Relaxed structures: ZrS3 on CdI2

In the stack, the two sheets are strained by up to about 3% to share a cell.

The stack (Cd11I22S54Zr18), relaxed in r2SCAN+rVV10:
105
Lattice="11.0795 0 0 0.408 15.3935 0 0 0 26.941" pbc="T T F"
I 2.362 0.469 6.983
I 9.452 1.871 6.985
I 5.459 3.269 6.989
I 1.47 4.667 6.991
I 8.558 6.064 6.995
I 4.568 7.461 6.996
I 0.575 8.859 6.998
I 7.664 10.256 6.994
I 3.67 11.659 6.992
I 10.758 13.058 6.989
I 6.764 14.461 6.988
Cd 0.005 0 8.717
Cd 7.094 1.404 8.719
Cd 3.095 2.802 8.722
Cd 10.182 4.203 8.729
Cd 6.194 5.597 8.735
Cd 2.198 6.998 8.735
Cd 9.286 8.394 8.738
Cd 5.295 9.794 8.733
Cd 1.308 11.194 8.732
Cd 8.395 12.591 8.72
Cd 4.397 13.994 8.72
I 4.713 0.931 10.436
I 0.715 2.337 10.45
I 9.127 14.926 10.442
I 7.8 3.729 10.469
I 3.81 5.137 10.471
I 10.905 6.526 10.48
I 6.928 7.934 10.485
I 2.943 9.326 10.482
I 10.039 10.731 10.468
I 6.048 12.126 10.456
I 2.047 13.529 10.458
S 8.648 1.895 14.011
S 1.395 4.983 14.023
S 8.791 4.978 14.048
S 1.398 7.044 14.031
S 5.073 7.035 14.017
S 8.78 7.04 14.021
S 1.509 10.113 14.042
S 5.22 10.125 14.018
S 1.525 12.175 14.047
S 8.909 12.171 14.015
S 5.358 15.245 14.05
S 1.652 15.258 14.028
S 1.267 1.926 14.086
S 4.946 1.914 14.054
S 5.104 4.974 14.057
S 8.9 10.109 14.054
S 5.206 12.187 14.076
S 9.044 15.228 14.101
Zr 3.101 0.876 15.607
Zr 6.792 0.891 15.606
Zr 10.486 0.888 15.607
Zr 3.239 6.01 15.592
Zr 6.934 6.021 15.593
Zr 10.627 6.017 15.591
Zr 3.368 11.136 15.602
Zr 7.063 11.149 15.598
Zr 10.752 11.15 15.595
S 3.168 3.448 16.511
S 6.863 3.452 16.509
S 10.553 3.451 16.51
S 3.302 8.577 16.506
S 6.993 8.581 16.505
S 10.687 8.581 16.506
S 3.435 13.711 16.51
S 7.129 13.714 16.511
S 10.823 13.714 16.51
S 1.389 6.016 17.449
S 8.776 6.018 17.45
S 1.249 0.882 17.461
S 4.943 0.885 17.461
S 8.636 0.891 17.461
S 5.082 6.019 17.451
S 1.521 11.149 17.453
S 5.216 11.146 17.455
S 8.909 11.151 17.453
Zr 1.32 3.452 18.367
Zr 5.013 3.453 18.367
Zr 8.707 3.453 18.368
Zr 1.455 8.586 18.363
Zr 5.149 8.585 18.364
Zr 8.842 8.585 18.363
Zr 1.59 13.715 18.367
Zr 5.283 13.715 18.366
Zr 8.976 13.716 18.366
S 3.164 2.426 19.929
S 6.857 2.426 19.929
S 10.55 2.426 19.929
S 3.166 4.488 19.919
S 6.859 4.488 19.919
S 10.552 4.488 19.919
S 3.302 7.561 19.924
S 6.996 7.561 19.924
S 10.688 7.561 19.923
S 3.302 9.623 19.916
S 6.996 9.623 19.916
S 10.688 9.623 19.915
S 3.435 12.688 19.927
S 7.128 12.688 19.926
S 10.821 12.688 19.927
S 3.437 14.75 19.919
S 7.13 14.751 19.918
S 10.823 14.751 19.918
